Relaxed structures from a DFT study of CH3C(CH)O adsorbed on N/Ti-terminated TiN(100)

They can include metastable forms and reference structures, such as a clean host or a free molecule. Learned potentials proposed many of the starting structures, and made any amorphous part.

A slab (C3H4N48OTi48), relaxed in rev-vdW-DF2 with the first 48 atoms held:
104
Lattice="10.7848 0 0 -4.148 9.9552 0 0 0 25" pbc="T T F"
N 0.01 0 6
Ti 2.084 0.415 6
N 4.158 0.83 6
Ti 6.232 1.244 6
N 8.306 1.659 6
Ti -0.405 2.074 6
N 1.669 2.489 6
Ti 3.743 2.904 6
N 5.817 3.318 6
Ti 7.891 3.733 6
N -0.82 4.148 6
Ti 1.254 4.563 6
N 3.328 4.978 6
Ti 5.402 5.392 6
N 7.476 5.807 6
Ti -1.234 6.222 6
N 0.84 6.637 6
Ti 2.914 7.052 6
N 4.988 7.466 6
Ti 7.062 7.881 6
N -1.649 8.296 6
Ti 0.425 8.711 6
N 2.499 9.126 6
Ti 4.573 9.54 6
Ti 0.01 0 8.115
N 2.084 0.415 8.115
Ti 4.158 0.83 8.115
N 6.232 1.244 8.115
Ti 8.306 1.659 8.115
N -0.405 2.074 8.115
Ti 1.669 2.489 8.115
N 3.743 2.904 8.115
Ti 5.817 3.318 8.115
N 7.891 3.733 8.115
Ti -0.82 4.148 8.115
N 1.254 4.563 8.115
Ti 3.328 4.978 8.115
N 5.402 5.392 8.115
Ti 7.476 5.807 8.115
N -1.234 6.222 8.115
Ti 0.84 6.637 8.115
N 2.914 7.052 8.115
Ti 4.988 7.466 8.115
N 7.062 7.881 8.115
Ti -1.649 8.296 8.115
N 0.425 8.711 8.115
Ti 2.499 9.126 8.115
N 4.573 9.54 8.115
Ti 2.089 0.424 10.227
N 4.159 0.829 10.241
Ti 6.227 1.231 10.22
N 8.306 1.659 10.247
Ti -0.4 2.086 10.224
N 1.668 2.489 10.243
Ti 3.737 2.895 10.227
N 5.817 3.323 10.245
Ti 7.893 3.769 10.216
N -0.823 4.15 10.243
Ti 1.245 4.554 10.224
N 3.333 4.98 10.249
Ti 5.427 5.434 10.218
Ti -1.267 6.207 10.216
N 0.84 6.637 10.247
Ti 2.95 7.067 10.219
Ti 7.032 7.842 10.218
N -1.654 8.294 10.245
Ti 0.436 8.72 10.221
N 2.503 9.123 10.243
Ti 4.573 9.501 10.219
N -4.138 9.95 10.249
N 7.475 5.808 10.276
N 4.989 7.465 10.25
Ti 0.01 0.003 12.238
Ti 4.159 0.829 12.238
Ti 8.307 1.657 12.226
Ti 1.668 2.49 12.24
Ti 5.819 3.311 12.228
Ti -0.825 4.151 12.238
Ti 3.326 4.977 12.238
Ti 0.841 6.637 12.226
Ti -1.642 8.298 12.229
Ti 2.5 9.125 12.239
N 5.393 5.372 12.312
N 7.077 7.898 12.313
N 2.083 0.412 12.388
N 6.235 1.245 12.383
N -0.408 2.072 12.385
N 3.745 2.905 12.388
N 7.89 3.721 12.361
N 1.254 4.567 12.385
N -1.224 6.228 12.361
N 2.903 7.049 12.367
N 0.425 8.708 12.383
N 4.572 9.551 12.368
Ti 7.46 5.818 12.507
Ti 4.986 7.467 12.5
O 7.228 5.969 14.386
C 5.254 7.282 14.572
C 6.295 6.587 15.129
H 4.569 7.731 15.309
C 6.537 6.415 16.608
H 6.525 5.346 16.875
H 7.534 6.798 16.878
H 5.779 6.939 17.203

A slab (C3H4N48OTi48), relaxed in rev-vdW-DF2 with the first 48 atoms held:
104
Lattice="10.7848 0 0 -4.148 9.9552 0 0 0 25" pbc="T T F"
N 0.01 0 6
Ti 2.084 0.415 6
N 4.158 0.83 6
Ti 6.232 1.244 6
N 8.306 1.659 6
Ti -0.405 2.074 6
N 1.669 2.489 6
Ti 3.743 2.904 6
N 5.817 3.318 6
Ti 7.891 3.733 6
N -0.82 4.148 6
Ti 1.254 4.563 6
N 3.328 4.978 6
Ti 5.402 5.392 6
N 7.476 5.807 6
Ti -1.234 6.222 6
N 0.84 6.637 6
Ti 2.914 7.052 6
N 4.988 7.466 6
Ti 7.062 7.881 6
N -1.649 8.296 6
Ti 0.425 8.711 6
N 2.499 9.126 6
Ti 4.573 9.54 6
Ti 0.01 0 8.115
N 2.084 0.415 8.115
Ti 4.158 0.83 8.115
N 6.232 1.244 8.115
Ti 8.306 1.659 8.115
N -0.405 2.074 8.115
Ti 1.669 2.489 8.115
N 3.743 2.904 8.115
Ti 5.817 3.318 8.115
N 7.891 3.733 8.115
Ti -0.82 4.148 8.115
N 1.254 4.563 8.115
Ti 3.328 4.978 8.115
N 5.402 5.392 8.115
Ti 7.476 5.807 8.115
N -1.234 6.222 8.115
Ti 0.84 6.637 8.115
N 2.914 7.052 8.115
Ti 4.988 7.466 8.115
N 7.062 7.881 8.115
Ti -1.649 8.296 8.115
N 0.425 8.711 8.115
Ti 2.499 9.126 8.115
N 4.573 9.54 8.115
N 0.013 0.003 10.237
Ti 2.115 0.417 10.227
Ti 6.21 1.223 10.235
N 8.302 1.658 10.24
Ti -0.403 2.076 10.207
N 1.666 2.489 10.237
Ti 3.741 2.879 10.216
N 5.817 3.318 10.24
Ti 7.894 3.738 10.21
N -0.822 4.145 10.235
Ti 1.248 4.564 10.22
N 3.33 4.977 10.237
Ti 5.404 5.397 10.209
N 7.475 5.807 10.238
Ti -1.232 6.225 10.231
N 0.84 6.64 10.232
Ti 2.906 7.072 10.226
N 4.99 7.466 10.24
Ti 7.069 7.881 10.226
N -1.644 8.3 10.246
Ti 0.436 8.726 10.23
Ti 4.562 9.534 10.215
N 4.159 0.825 10.262
N 2.496 9.126 10.256
Ti 10.776 0.011 12.224
Ti 8.31 1.672 12.227
Ti 1.641 2.503 12.231
Ti 5.834 3.329 12.229
Ti -0.836 4.135 12.229
Ti 3.347 4.969 12.222
Ti 7.471 5.795 12.232
Ti 0.844 6.526 12.218
Ti 5.003 7.457 12.232
Ti -1.737 8.284 12.238
Ti 2.582 9.15 12.289
N 2.061 0.413 12.361
Ti 4.115 0.962 12.365
N 6.244 1.256 12.353
N -0.411 2.075 12.379
N 3.736 2.933 12.379
N 7.89 3.733 12.382
N 1.252 4.551 12.396
N 5.405 5.394 12.38
N -1.235 6.223 12.395
N 2.92 7.037 12.353
N 7.055 7.88 12.396
N 4.576 9.544 12.399
N 0.422 8.679 12.528
C 0.916 8.589 13.872
H 1.222 7.61 14.295
O 4.294 0.772 14.39
C 0.696 9.627 14.787
C 1.091 9.509 16.229
H 1.585 8.553 16.444
H 5.916 0.378 16.499
H 0.197 9.603 16.865
